Relaxed point defects in ZnCd4S5 (I-4m2)

Each is one defect in a periodic cell, named by the atoms that it adds and removes. Nearby atoms may have rearranged, and its site needn't be the most stable one. Unless it was free, the lattice is the bulk crystal's, which may come from another functional.

One S vacancy (Cd36S44Zn9, charge -2), relaxed in r2SCAN+rVV10:
89
Lattice="12.1446 0 0 0 12.1446 0 6.0723 6.0723 14.5196" pbc="T T T"
Zn 12.134 0.022 0.006
Zn 12.138 4.026 0.004
Zn 12.13 8.087 0.001
S 4.07 2.033 1.219
S 8.104 2.034 1.226
S 12.144 2.023 1.248
S 4.061 6.073 1.218
S 8.096 6.073 1.232
S 12.138 6.06 1.214
S 4.071 10.116 1.201
S 8.084 10.127 1.218
S 12.136 10.119 1.204
Cd 2.023 6.053 2.746
Cd 2.029 10.09 2.717
Cd 10.118 10.104 2.747
Cd 2.054 2.019 2.771
Cd 6.084 2.027 2.765
Cd 10.112 2.018 2.798
Cd 6.074 6.029 2.767
Cd 10.13 6.038 2.773
Cd 6.071 10.171 2.767
S 2.035 4.062 4.244
S 2.003 8.083 4.25
S 6.076 8.1 4.228
S 2.078 12.092 4.199
S 10.129 12.101 4.243
S 6.085 4.027 4.322
S 10.149 4.051 4.285
S 10.145 8.081 4.26
S 6.093 12.175 4.321
Cd 4.043 8.091 5.743
Cd 12.2 12.729 5.749
Cd 12.187 3.313 5.817
Cd 4.009 3.966 5.809
Cd 8.154 3.979 5.819
Cd 8.104 8.097 5.752
Cd 12.151 8.065 5.844
Cd 4.015 12.227 5.809
Cd 8.167 12.227 5.816
S 12.15 5.825 7.094
S 12.157 10.323 7.084
S 4.058 10.121 7.248
S 4.049 6.067 7.256
S 8.102 6.075 7.266
S 8.109 10.125 7.258
S 3.804 14.168 7.419
S 8.302 14.174 7.432
Cd 10.209 6.03 8.706
Cd 14.093 6.024 8.703
Cd 10.211 10.184 8.7
Cd 14.106 10.172 8.697
Cd 6.042 14.17 8.671
Cd 13.433 14.203 8.698
Cd 6.07 6.064 8.77
Cd 6.081 10.125 8.763
Cd 10.705 14.216 8.764
S 10.159 8.11 10.192
S 14.155 8.102 10.191
S 14.179 12.168 10.231
S 6.081 8.097 10.285
S 10.084 12.146 10.274
S 6.064 12.165 10.255
S 6.061 16.169 10.263
S 10.071 16.239 10.315
S 14.186 16.197 10.268
Cd 8.154 8.098 11.744
Cd 12.157 8.106 11.748
Cd 16.157 8.1 11.748
Cd 12.148 12.135 11.717
Cd 16.168 12.154 11.744
Cd 12.146 16.22 11.742
Cd 8.087 12.142 11.769
Cd 8.069 16.197 11.795
Cd 16.177 16.192 11.769
S 8.09 6.097 13.307
S 12.144 6.092 13.294
S 16.187 6.087 13.294
S 8.095 10.108 13.298
S 12.151 10.127 13.287
S 16.188 10.121 13.285
S 8.089 14.161 13.311
S 12.15 14.168 13.267
S 16.181 14.164 13.302
Zn 10.12 6.083 14.517
Zn 14.161 6.086 14.517
Zn 10.126 10.125 14.511
Zn 14.166 10.128 14.518
Zn 10.141 14.163 14.498
Zn 14.148 14.171 14.518

One S vacancy (Cd36S44Zn9, charge -1, atomic moments summing to 0.5 μB), relaxed in r2SCAN+rVV10:
89
Lattice="12.1446 0 0 0 12.1446 0 6.0723 6.0723 14.5196" pbc="T T T"
Zn 4.043 0.004 -0.001
Zn 8.103 0 -0.001
Zn 4.049 8.093 0.017
Zn 8.097 8.094 0.029
Zn 12.133 8.095 0.002
S 4.052 2.035 1.214
S 8.11 2.031 1.217
S 12.142 2.031 1.198
S 12.14 6.061 1.215
S 4.046 10.128 1.233
S 8.112 10.131 1.246
S 12.14 10.127 1.21
S 4.035 6.065 1.25
S 8.12 6.06 1.258
Cd 2.027 2.023 2.743
Cd 6.079 2.024 2.741
Cd 10.127 2.023 2.76
Cd 1.995 6.027 2.781
Cd 6.074 6.041 2.758
Cd 10.156 6.018 2.801
Cd 2.007 10.123 2.756
Cd 10.147 10.136 2.781
Cd 6.074 10.153 2.758
S 6.074 8.097 4.237
S 1.972 4.016 4.295
S 6.08 4.025 4.298
S 10.199 4.007 4.325
S 2.007 8.084 4.253
S 10.141 8.085 4.261
S 2.015 12.143 4.253
S 6.089 12.17 4.297
S 10.178 12.155 4.288
Cd 4.015 3.986 5.782
Cd 8.141 3.993 5.788
Cd 4.045 8.092 5.751
Cd 8.101 8.095 5.755
Cd 12.15 8.075 5.822
Cd 4.024 12.204 5.785
Cd 8.148 12.203 5.791
Cd 12.189 12.653 5.87
Cd 12.174 3.433 5.956
S 12.148 5.86 7.132
S 12.156 10.299 7.126
S 4.043 6.061 7.256
S 8.107 6.065 7.261
S 4.049 10.126 7.252
S 8.111 10.127 7.258
S 3.838 14.167 7.38
S 8.278 14.171 7.389
Cd 10.629 14.205 8.646
Cd 13.552 14.191 8.551
Cd 10.186 6.041 8.729
Cd 14.113 6.033 8.73
Cd 10.188 10.165 8.724
Cd 14.122 10.161 8.727
Cd 6.051 14.171 8.692
Cd 6.073 6.066 8.761
Cd 6.078 10.122 8.759
S 10.155 8.106 10.217
S 14.153 8.099 10.215
S 10.137 12.194 10.228
S 14.134 12.221 10.188
S 14.14 16.134 10.214
S 6.079 8.095 10.277
S 6.066 12.162 10.253
S 6.063 16.173 10.26
S 10.123 16.178 10.263
Cd 8.118 12.173 11.734
Cd 16.144 12.18 11.713
Cd 16.15 16.167 11.732
Cd 8.137 8.098 11.753
Cd 12.155 8.101 11.773
Cd 16.169 8.099 11.757
Cd 12.152 12.15 11.755
Cd 8.101 16.173 11.759
Cd 12.151 16.193 11.771
S 8.102 6.071 13.279
S 12.148 6.075 13.301
S 16.183 6.061 13.268
S 8.105 10.135 13.265
S 12.147 10.133 13.295
S 16.18 10.144 13.257
S 8.096 14.164 13.309
S 12.15 14.165 13.319
S 16.179 14.166 13.298
Zn 6.068 6.08 14.498
Zn 6.07 10.123 14.486
Zn 10.114 10.136 14.514
Zn 14.175 10.133 14.515

One Cd vacancy (Cd35S45Zn9, charge -2), relaxed in r2SCAN+rVV10:
89
Lattice="12.1446 0 0 0 12.1446 0 6.0723 6.0723 14.5196" pbc="T T T"
Zn 4.043 4.044 0.009
Zn 8.09 4.046 0.008
Zn 12.142 4.036 0.018
Zn 4.04 8.109 0.003
Zn 8.088 8.109 0.004
Zn 12.138 8.111 0.013
Zn 4.042 12.147 0.013
Zn 8.091 12.147 0.011
Zn 12.142 12.143 0.036
S 4.032 2.026 1.23
S 8.108 2.027 1.229
S 12.143 2.029 1.228
S 4.044 6.077 1.218
S 8.099 6.077 1.218
S 12.143 6.074 1.21
S 4.035 10.122 1.231
S 8.111 10.123 1.23
S 12.145 10.114 1.23
Cd 6.071 1.993 2.747
Cd 6.072 6.072 2.74
Cd 6.074 10.151 2.748
Cd 2.013 1.914 2.818
Cd 10.126 1.912 2.816
Cd 2.013 6.075 2.755
Cd 10.13 6.072 2.757
Cd 2.016 10.239 2.816
Cd 10.131 10.235 2.819
S 2.011 4.042 4.232
S 6.075 4.044 4.246
S 10.138 4.039 4.233
S 2.01 8.109 4.229
S 6.074 8.1 4.246
S 10.136 8.106 4.232
S 6.081 12.145 4.294
S 10.335 12.146 4.363
S 13.963 12.148 4.365
Cd 4.025 4.022 5.749
Cd 4.023 8.121 5.747
Cd 8.124 8.121 5.75
Cd 3.914 12.144 5.673
Cd 8.246 12.144 5.68
Cd 12.148 3.903 5.819
Cd 8.125 4.021 5.751
Cd 12.147 8.23 5.817
S 12.148 10.326 7.128
S 12.147 13.953 7.129
S 12.146 6.068 7.204
S 4.046 6.072 7.253
S 8.103 6.071 7.254
S 4.044 10.136 7.264
S 8.108 10.135 7.266
S 4.044 14.152 7.264
S 8.11 14.152 7.267
Cd 6.075 10.133 8.742
Cd 10.24 10.129 8.677
Cd 14.057 10.131 8.676
Cd 6.076 14.155 8.741
Cd 10.241 14.16 8.681
Cd 14.058 14.156 8.675
Cd 6.074 6.071 8.76
Cd 10.154 6.073 8.752
Cd 14.139 6.071 8.752
S 6.075 8.101 10.276
S 10.122 8.112 10.261
S 14.173 8.112 10.26
S 6.076 12.144 10.287
S 10.116 12.144 10.26
S 14.181 12.143 10.26
S 6.075 16.186 10.276
S 10.121 16.178 10.262
S 14.173 16.174 10.259
Cd 12.149 12.145 11.747
Cd 8.108 8.098 11.781
Cd 12.148 8.1 11.771
Cd 16.187 8.098 11.782
Cd 8.118 12.144 11.773
Cd 16.181 12.144 11.774
Cd 8.107 16.193 11.781
Cd 12.148 16.192 11.77
Cd 16.186 16.193 11.78
S 8.091 6.074 13.301
S 12.14 6.074 13.299
S 16.193 6.073 13.303
S 8.094 10.123 13.302
S 12.141 10.128 13.299
S 16.189 10.123 13.304
S 8.091 14.167 13.299
S 12.138 14.165 13.296
S 16.187 14.168 13.301

One Cd vacancy (Cd35S45Zn9, charge -1, atomic moments summing to 0.7 μB), relaxed in r2SCAN+rVV10:
89
Lattice="12.1446 0 0 0 12.1446 0 6.0723 6.0723 14.5196" pbc="T T T"
Zn 4.036 0.004 0.008
Zn 8.092 0.002 0.007
Zn 4.038 4.046 0.012
Zn 8.094 4.044 0.012
Zn 12.141 4.042 0.009
Zn 4.037 8.106 0.007
Zn 8.092 8.106 0.009
Zn 12.137 8.106 0.002
Zn 12.137 12.145 0.012
S 4.031 2.022 1.236
S 8.111 2.02 1.236
S 12.146 2.026 1.217
S 4.045 6.076 1.223
S 8.099 6.075 1.221
S 12.144 6.074 1.209
S 4.035 10.127 1.233
S 8.113 10.128 1.235
S 12.148 10.118 1.215
Cd 6.072 2.003 2.745
Cd 2.014 6.072 2.748
Cd 6.073 6.072 2.741
Cd 10.131 6.071 2.749
Cd 6.073 10.142 2.745
Cd 2.006 1.931 2.803
Cd 10.14 1.941 2.796
Cd 2.01 10.219 2.799
Cd 10.143 10.208 2.795
S 2.015 4.039 4.233
S 6.075 4.044 4.246
S 10.134 4.041 4.236
S 2.016 8.107 4.228
S 6.074 8.101 4.245
S 10.132 8.105 4.232
S 6.08 12.145 4.291
S 10.306 12.146 4.341
S 1.84 12.144 4.354
Cd 4.032 4.03 5.749
Cd 4.03 8.112 5.747
Cd 3.935 12.145 5.702
Cd 8.224 12.146 5.71
Cd 12.148 3.925 5.795
Cd 8.116 4.028 5.752
Cd 8.116 8.112 5.75
Cd 12.148 8.211 5.787
S 12.151 10.297 7.149
S 12.145 13.973 7.136
S 12.147 6.071 7.207
S 4.047 6.072 7.254
S 8.103 6.071 7.255
S 4.046 10.13 7.262
S 8.109 10.13 7.266
S 4.042 14.157 7.264
S 8.11 14.157 7.269
Cd 10.217 10.141 8.7
Cd 14.086 10.141 8.698
Cd 6.075 14.156 8.748
Cd 10.227 14.154 8.697
Cd 14.072 14.15 8.69
Cd 6.074 6.072 8.76
Cd 10.146 6.073 8.754
Cd 14.148 6.072 8.753
Cd 6.076 10.133 8.75
S 6.075 8.101 10.272
S 10.128 8.114 10.257
S 14.166 8.113 10.255
S 6.075 12.145 10.287
S 10.119 12.148 10.274
S 14.176 12.147 10.272
S 6.074 16.187 10.272
S 10.127 16.178 10.258
S 14.166 16.174 10.253
Cd 8.107 8.101 11.775
Cd 12.148 8.1 11.777
Cd 16.187 8.101 11.775
Cd 8.11 12.145 11.781
Cd 12.149 12.143 11.773
Cd 16.187 12.144 11.782
Cd 8.106 16.19 11.775
Cd 12.149 16.191 11.776
Cd 16.186 16.19 11.773
S 8.093 6.074 13.292
S 12.139 6.073 13.301
S 16.185 6.073 13.292
S 8.095 10.119 13.302
S 12.141 10.119 13.311
S 16.187 10.119 13.303
S 8.093 14.172 13.299
S 12.14 14.171 13.307
S 16.183 14.172 13.3

One interstitial S atom (Cd36S46Zn9, charge -2), loosely relaxed in r2SCAN+rVV10:
91
Lattice="12.1446 0 0 0 12.1446 0 6.0723 6.0723 14.5196" pbc="T T T"
Zn 4.042 4.062 0
Zn 12.118 4.061 0.01
Zn 4.048 12.12 -0.001
Zn 12.112 12.13 0.008
Zn 4.052 8.09 0.058
Zn 12.158 8.089 0.058
Zn 8.116 8.09 0.241
S 8.084 5.671 0.902
S 8.082 10.521 0.889
S 4.031 2.02 1.202
S 8.075 2.03 1.159
S 12.138 2.023 1.212
S 4.085 6.057 1.262
S 12.12 6.061 1.267
S 4.085 10.125 1.259
S 12.122 10.124 1.258
S 8.25 8.106 2.57
Cd 2.015 2.021 2.726
Cd 6.073 2.021 2.702
Cd 10.084 2.025 2.69
Cd 6.27 6.186 2.672
Cd 9.994 6.206 2.723
Cd 6.274 9.999 2.667
Cd 9.995 9.99 2.712
Cd 2.034 10.093 2.749
Cd 2.034 6.093 2.752
S 2.023 4.041 4.245
S 6.077 4.079 4.176
S 10.11 4.074 4.176
S 2.022 12.146 4.243
S 6.074 12.107 4.171
S 10.11 12.117 4.171
S 2.056 8.094 4.289
S 5.842 8.089 4.468
S 10.521 8.092 4.604
Cd 8.17 8.095 5.54
Cd 8.092 4.036 5.687
Cd 4.084 4.06 5.708
Cd 12.105 4.073 5.705
Cd 4.083 12.122 5.706
Cd 12.103 12.116 5.703
Cd 8.091 12.161 5.678
Cd 3.935 8.085 5.971
Cd 12.42 8.09 6.097
S 8.108 6.071 7.171
S 8.111 10.125 7.163
S 4.05 14.163 7.23
S 8.09 14.168 7.234
S 12.129 14.166 7.22
S 4.031 10.2 7.348
S 12.233 5.944 7.401
S 4.027 5.979 7.356
S 12.232 10.241 7.395
Cd 6.143 6.019 8.725
Cd 10.084 6.009 8.712
Cd 6.147 10.175 8.718
Cd 10.085 10.182 8.707
Cd 10.115 14.17 8.75
Cd 14.156 14.168 8.728
Cd 6.068 14.171 8.757
Cd 14.219 5.96 8.928
Cd 14.222 10.227 8.916
S 9.993 8.098 10.127
S 6.186 8.099 10.153
S 14.185 8.097 10.26
S 6.071 12.161 10.29
S 10.124 12.164 10.287
S 6.066 16.176 10.295
S 10.124 16.171 10.293
S 14.18 12.245 10.38
S 14.176 16.084 10.386
Cd 12.024 8.101 11.561
Cd 16.319 8.102 11.617
Cd 8.103 8.092 11.811
Cd 8.101 12.16 11.799
Cd 8.097 16.173 11.802
Cd 12.129 12.191 11.863
Cd 16.22 12.189 11.874
Cd 12.128 16.147 11.874
Cd 16.214 16.156 11.882
S 12.028 6.168 13.144
S 12.029 10.032 13.148
S 16.26 6.159 13.182
S 16.263 10.045 13.183
S 8.08 6.061 13.31
S 8.079 10.127 13.305
S 8.104 14.166 13.339
S 12.15 14.164 13.404
S 16.205 14.17 13.407
Zn 14.119 6.313 14.258
Zn 14.122 9.891 14.25

One interstitial S atom (Cd36S46Zn9, charge -1, atomic moments summing to 0.7 μB), loosely relaxed in r2SCAN+rVV10:
91
Lattice="12.1446 0 0 0 12.1446 0 6.0723 6.0723 14.5196" pbc="T T T"
Zn 4.051 4.055 0.006
Zn 12.126 4.055 0.007
Zn 4.047 8.092 0.044
Zn 12.142 8.096 0.046
Zn 4.059 12.136 0.009
Zn 12.13 12.145 0.008
S 8.063 5.606 1.077
S 8.065 10.602 1.072
S 4.051 2.023 1.215
S 8.098 2.029 1.237
S 12.145 2.027 1.219
S 4.062 6.067 1.244
S 12.118 6.067 1.242
S 4.066 10.119 1.241
S 12.121 10.127 1.238
S 8.258 8.112 2.187
Cd 2.029 2.02 2.732
Cd 6.068 2.015 2.744
Cd 10.129 2.026 2.745
Cd 2.017 6.085 2.744
Cd 6.171 6.116 2.702
Cd 10.028 6.16 2.717
Cd 10.032 10.044 2.714
Cd 2.02 10.099 2.743
Cd 6.176 10.061 2.698
S 2.024 4.043 4.243
S 6.061 4.055 4.233
S 10.126 4.077 4.219
S 2.026 12.141 4.242
S 6.065 12.121 4.232
S 10.129 12.121 4.22
S 2.05 8.093 4.274
S 5.951 8.087 4.375
S 10.371 8.098 4.479
Cd 4.057 4.043 5.744
Cd 8.099 4.029 5.713
Cd 12.129 4.057 5.733
Cd 8.145 8.093 5.651
Cd 4.06 12.13 5.743
Cd 12.133 12.132 5.733
Cd 8.101 12.159 5.714
Cd 4.001 8.082 5.875
Cd 12.313 8.09 5.968
S 8.106 6.063 7.209
S 8.107 10.125 7.207
S 12.141 14.167 7.248
S 4.039 6.017 7.319
S 4.043 10.153 7.314
S 12.199 10.192 7.347
S 4.051 14.159 7.261
S 8.101 14.166 7.255
S 12.2 5.994 7.352
Cd 6.118 6.033 8.74
Cd 10.098 6.03 8.737
Cd 6.12 10.154 8.739
Cd 10.099 10.164 8.735
Cd 14.205 10.171 8.85
Cd 6.079 14.166 8.767
Cd 10.124 14.17 8.768
Cd 14.163 14.167 8.751
Cd 14.203 6.016 8.859
S 6.161 8.094 10.193
S 10.034 8.097 10.181
S 14.182 8.096 10.274
S 6.088 12.149 10.29
S 10.126 12.156 10.293
S 14.181 12.194 10.331
S 14.178 16.136 10.336
S 6.086 16.181 10.29
S 10.124 16.182 10.296
Cd 12.057 8.099 11.632
Cd 16.29 8.101 11.657
Cd 8.103 8.093 11.811
Cd 8.106 12.151 11.808
Cd 12.148 12.152 11.82
Cd 16.215 12.152 11.817
Cd 8.104 16.183 11.81
Cd 12.144 16.184 11.825
Cd 16.214 16.186 11.819
S 12.084 6.142 13.203
S 16.242 6.136 13.216
S 12.08 10.054 13.205
S 16.237 10.062 13.219
S 8.097 6.069 13.318
S 8.091 10.121 13.315
S 8.097 14.167 13.332
S 12.146 14.167 13.338
S 16.204 14.169 13.325
Zn 14.159 6.348 14.311
Zn 14.152 9.86 14.318
Zn 14.174 14.178 14.489

Cd in place of one S atom (Cd37S44Zn9, charge +4), relaxed in r2SCAN+rVV10:
90
Lattice="12.1446 0 0 0 12.1446 0 6.0723 6.0723 14.5196" pbc="T T T"
Zn 4.07 0 -0.001
Zn 4.068 4.046 -0.001
S 4.073 2.022 1.194
S 8.043 2.021 1.179
S 12.204 2.022 1.181
S 4.08 6.079 1.178
S 8.087 6.07 1.217
S 12.195 6.071 1.232
S 4.081 10.111 1.18
S 8.087 10.125 1.218
S 12.194 10.122 1.232
Cd 10.126 2.029 2.446
Cd 10.13 6.275 2.589
Cd 10.129 9.932 2.589
Cd 2.061 2.017 2.654
Cd 6.059 2.019 2.701
Cd 2.108 6.118 2.689
Cd 6.059 6.098 2.708
Cd 2.109 10.063 2.688
Cd 6.06 10.089 2.711
S 2.104 4.028 4.18
S 6.021 4.042 4.195
S 10.076 4.059 4.228
S 6.08 8.093 4.235
S 6.019 12.146 4.196
S 10.071 12.146 4.231
S 2.104 12.153 4.179
S 2 8.091 4.273
S 10.175 8.104 4.319
Cd 12.247 4.672 5.36
Cd 12.241 11.515 5.353
Cd 4.062 8.092 5.729
Cd 8.073 8.101 5.73
Cd 10.086 14.176 5.664
Cd 4.059 4.109 5.774
Cd 7.87 4.305 5.762
Cd 7.871 11.897 5.765
Cd 4.057 12.077 5.775
Cd 12.197 8.094 5.869
S 4.065 14.166 7.21
S 8.146 14.172 7.211
S 4.075 6.093 7.265
S 8.09 6.15 7.332
S 8.086 10.049 7.333
S 4.075 10.092 7.265
S 12.153 6.039 7.355
S 12.152 10.151 7.353
Cd 6.043 6.113 8.834
Cd 10.091 6.123 8.823
Cd 14.255 6.111 8.805
Cd 6.04 10.08 8.836
Cd 10.09 10.079 8.82
Cd 14.253 10.081 8.803
Cd 5.966 14.169 8.86
Cd 14.648 14.168 9.123
Cd 9.607 14.173 9.274
S 6.07 8.096 10.345
S 10.138 8.101 10.328
S 14.174 8.097 10.311
S 6.11 12.142 10.286
S 10.148 12.072 10.342
S 14.185 12.092 10.317
S 6.113 16.196 10.284
S 14.188 16.243 10.317
S 10.15 16.272 10.343
Cd 8.106 8.097 11.817
Cd 12.164 8.096 11.822
Cd 16.187 8.095 11.829
Cd 16.238 12.116 11.846
Cd 16.241 16.22 11.844
Cd 8.094 12.098 11.869
Cd 12.182 12.15 11.858
Cd 8.096 16.239 11.869
Cd 12.186 16.185 11.858
S 8.112 6.096 13.34
S 12.155 6.074 13.311
S 16.207 6.08 13.341
S 8.108 10.099 13.343
S 12.155 10.118 13.313
S 16.202 10.111 13.343
S 8.11 14.169 13.295
S 12.167 14.168 13.324
S 16.217 14.169 13.317
Zn 6.084 10.137 14.509
Zn 14.164 10.134 14.501
Zn 6.106 14.17 14.512
Zn 10.129 14.169 14.503
Zn 14.182 14.171 14.511
Zn 6.089 18.199 14.507
Zn 14.168 18.203 14.494

Cd in place of one S atom (Cd37S44Zn9, charge -2), relaxed in r2SCAN+rVV10:
90
Lattice="12.1446 0 0 0 12.1446 0 6.0723 6.0723 14.5196" pbc="T T T"
Zn 12.092 0.021 0.01
Zn 8.106 3.99 0.02
Zn 12.108 3.99 0.038
S 7.979 6.106 1.092
S 4.087 2.011 1.223
S 4.098 6.079 1.154
S 12.135 6.09 1.155
S 4.088 10.095 1.168
S 8.097 10.132 1.221
S 12.1 10.136 1.218
S 8.116 1.986 1.257
S 12.094 2.003 1.277
Cd 10.029 6.312 2.518
Cd 2.055 6.146 2.625
Cd 2.037 2.021 2.714
Cd 2.033 10.109 2.653
Cd 6.086 2.008 2.782
Cd 6.074 5.985 2.775
Cd 6.069 10.138 2.754
Cd 10.098 10.272 2.8
Cd 10.102 2.008 2.866
S 9.845 4.266 3.922
S 2.104 4.122 4.106
S 2.216 12.111 4.135
S 2.025 8.113 4.195
S 6.068 8.071 4.214
S 10.104 8.169 4.207
S 6.059 4 4.33
S 6.184 12.13 4.305
S 10.345 12.188 4.396
Cd 12.022 4.223 5.274
Cd 4.037 8.084 5.731
Cd 8.094 8.076 5.741
Cd 12.139 8.212 5.732
Cd 8.184 3.932 5.817
Cd 3.987 3.951 5.818
Cd 4.127 12.208 5.807
Cd 8.244 12.193 5.812
Cd 12.628 12.554 5.958
S 12.2 6.116 7.116
Cd 11.171 14.655 7.053
S 8.104 6.046 7.234
S 4.068 6.06 7.236
S 4.052 10.102 7.247
S 12.15 10.223 7.204
S 8.096 10.099 7.257
S 3.857 14.142 7.387
S 8.256 14.13 7.423
Cd 13.449 13.749 8.522
Cd 10.209 5.946 8.643
Cd 14.151 5.922 8.707
Cd 14.134 10.018 8.736
Cd 10.161 10.118 8.727
Cd 6.043 14.158 8.66
Cd 6.092 6.057 8.754
Cd 6.072 10.117 8.765
Cd 10.629 14.114 9.574
S 14.102 15.976 10.104
S 10.129 8.03 10.183
S 14.18 7.97 10.23
S 6.021 16.168 10.249
S 6.08 8.084 10.276
S 14.179 11.997 10.312
S 6.043 12.154 10.264
S 10.035 11.886 10.542
S 9.998 16.397 10.505
Cd 8.151 8.083 11.735
Cd 12.129 8.071 11.703
Cd 16.065 16.179 11.652
Cd 12.209 16.291 11.713
Cd 16.18 8.078 11.764
Cd 12.206 12.037 11.847
Cd 16.181 12.141 11.79
Cd 7.946 12.105 11.893
Cd 7.929 16.252 11.877
S 12.137 14.201 13.188
S 16.166 6.032 13.261
S 12.156 6.097 13.302
S 12.155 10.012 13.333
S 16.189 10.09 13.306
S 8.063 14.183 13.319
S 16.164 14.197 13.265
S 8.06 6.135 13.367
S 8.06 10.047 13.353
Zn 10.156 14.168 14.441
Zn 10.126 6.07 14.513
Zn 14.162 6.083 14.516
Zn 10.117 10.09 14.514
Zn 14.118 14.222 14.451
Zn 18.173 14.208 14.5

Cd in place of one S atom (Cd37S44Zn9, charge +3, atomic moments summing to 0.5 μB), relaxed in r2SCAN+rVV10:
90
Lattice="12.1446 0 0 0 12.1446 0 6.0723 6.0723 14.5196" pbc="T T T"
Zn 0.006 8.1 0.001
Zn 8.124 8.098 0.009
S 4.054 2.026 1.185
S 8.051 2.022 1.178
S 12.159 2.025 1.193
S 4.06 6.078 1.189
S 8.102 6.069 1.228
S 12.16 6.072 1.232
S 4.061 10.12 1.191
S 8.103 10.126 1.227
S 12.16 10.125 1.234
Cd 10.099 2.025 2.553
Cd 2.037 2.024 2.657
Cd 6.053 2.021 2.693
Cd 2.068 6.112 2.695
Cd 6.061 6.096 2.703
Cd 10.126 6.154 2.68
Cd 10.126 10.039 2.68
Cd 2.068 10.079 2.695
Cd 6.063 10.093 2.704
S 2.081 4.035 4.187
S 6.012 4.045 4.189
S 6.084 8.094 4.23
S 6.012 12.143 4.19
S 2.081 12.157 4.187
S 10.063 3.997 4.258
S 2.022 8.095 4.259
S 10.151 8.097 4.288
S 10.064 12.198 4.259
Cd 12.23 4.463 5.503
Cd 12.23 11.727 5.502
Cd 7.925 4.211 5.726
Cd 4.07 8.093 5.731
Cd 8.081 8.095 5.737
Cd 7.927 11.981 5.727
Cd 4.051 4.104 5.762
Cd 12.18 8.095 5.797
Cd 4.051 12.084 5.761
Cd 10.545 14.17 6.032
S 4.062 14.167 7.211
S 8.137 14.168 7.161
S 4.072 6.09 7.265
S 8.088 6.106 7.293
S 12.153 6.07 7.332
S 4.071 10.098 7.264
S 8.087 10.083 7.293
S 12.153 10.12 7.332
Cd 6.062 6.1 8.813
Cd 10.089 6.11 8.797
Cd 14.237 6.11 8.792
Cd 6.061 10.094 8.813
Cd 10.088 10.082 8.799
Cd 14.237 10.084 8.792
Cd 6.041 14.17 8.792
Cd 9.753 14.171 9.117
Cd 14.618 14.169 9.095
S 6.076 8.097 10.317
S 10.131 8.095 10.309
S 14.172 8.097 10.307
S 10.144 12.091 10.318
S 14.169 12.097 10.311
S 6.095 12.155 10.269
S 6.093 16.184 10.269
S 10.142 16.248 10.32
S 14.168 16.241 10.31
Cd 8.103 8.095 11.809
Cd 12.155 8.094 11.812
Cd 16.197 8.097 11.812
Cd 8.085 12.12 11.838
Cd 16.232 12.119 11.83
Cd 8.083 16.215 11.839
Cd 16.229 16.219 11.83
Cd 12.164 12.155 11.856
Cd 12.164 16.178 11.854
S 8.097 6.082 13.32
S 12.147 6.073 13.309
S 16.2 6.082 13.326
S 8.092 10.11 13.322
S 12.146 10.117 13.31
S 16.194 10.113 13.326
S 8.096 14.168 13.302
S 12.164 14.168 13.337
S 16.207 14.17 13.302
Zn 10.124 6.073 14.511
Zn 6.072 10.134 14.514
Zn 10.121 10.126 14.51
Zn 14.162 10.135 14.509
Zn 10.115 14.174 14.514
Zn 6.079 18.207 14.514
Zn 14.165 18.203 14.502

Cd in place of one S atom (Cd37S44Zn9, charge -1, atomic moments summing to 0.5 μB), relaxed in r2SCAN+rVV10:
90
Lattice="12.1446 0 0 0 12.1446 0 6.0723 6.0723 14.5196" pbc="T T T"
Zn 4.04 0.013 0.002
Zn 12.113 0.026 0.009
Zn 4.037 4.04 0.002
Zn 8.099 4.022 0.002
Zn 12.114 4.018 0.021
S 8.007 6.091 1.137
S 4.074 2.026 1.22
S 8.08 2.016 1.224
S 4.086 6.085 1.173
S 12.131 6.078 1.186
S 4.089 10.109 1.169
S 8.033 10.11 1.163
S 12.129 10.129 1.201
S 12.115 2.019 1.256
Cd 10.045 6.194 2.6
Cd 2.038 2.035 2.698
Cd 2.045 6.146 2.651
Cd 2.051 10.08 2.653
Cd 10.062 10.074 2.653
Cd 6.076 2.013 2.772
Cd 10.085 2.018 2.76
Cd 6.063 6.005 2.773
Cd 6.065 10.168 2.768
S 9.933 4.167 4.045
S 2.131 4.109 4.124
S 2.185 12.111 4.122
S 10.048 12.075 4.147
S 2.006 8.11 4.222
S 6.069 8.089 4.208
S 10.122 8.111 4.227
S 6.051 4.006 4.33
S 6.091 12.166 4.329
Cd 12.103 4.108 5.357
Cd 12.233 12.21 5.475
Cd 4.044 8.089 5.72
Cd 8.09 8.098 5.73
Cd 4.001 3.947 5.845
Cd 8.127 3.958 5.819
Cd 12.137 8.12 5.778
Cd 4.046 12.226 5.848
Cd 8.152 12.235 5.83
Cd 11.485 14.271 6.991
S 12.149 6.002 7.147
S 4.047 6.068 7.235
S 8.074 6.067 7.234
S 4.065 10.107 7.241
S 8.097 10.123 7.243
S 12.159 10.223 7.165
S 8.405 14.172 7.431
S 3.813 14.157 7.453
Cd 6.113 14.168 8.643
Cd 10.144 6.012 8.678
Cd 14.134 6.045 8.704
Cd 10.161 10.12 8.698
Cd 14.153 10.111 8.709
Cd 6.06 6.08 8.76
Cd 6.082 10.112 8.766
Cd 13.584 14.091 8.903
Cd 10.736 14.128 9.553
S 10.127 8.065 10.195
S 14.16 8.075 10.222
S 6.068 12.17 10.235
S 6.057 16.168 10.231
S 6.074 8.094 10.286
S 14.199 12.05 10.322
S 14.171 16.206 10.267
S 10.049 11.922 10.479
S 10.038 16.357 10.452
Cd 8.139 8.095 11.75
Cd 12.132 8.092 11.721
Cd 16.164 8.094 11.76
Cd 12.193 12.029 11.836
Cd 16.225 12.145 11.787
Cd 16.19 16.194 11.752
Cd 12.18 16.307 11.8
Cd 7.976 12.116 11.868
Cd 7.976 16.228 11.855
S 12.123 14.177 13.191
S 8.071 6.119 13.34
S 12.141 6.136 13.325
S 16.182 6.074 13.292
S 12.143 10.039 13.337
S 8.066 10.072 13.343
S 16.189 10.107 13.301
S 8.075 14.175 13.317
S 16.178 14.18 13.292
Zn 14.11 14.18 14.446
Zn 14.164 6.089 14.515
Zn 10.148 14.168 14.463
Zn 18.192 14.183 14.514
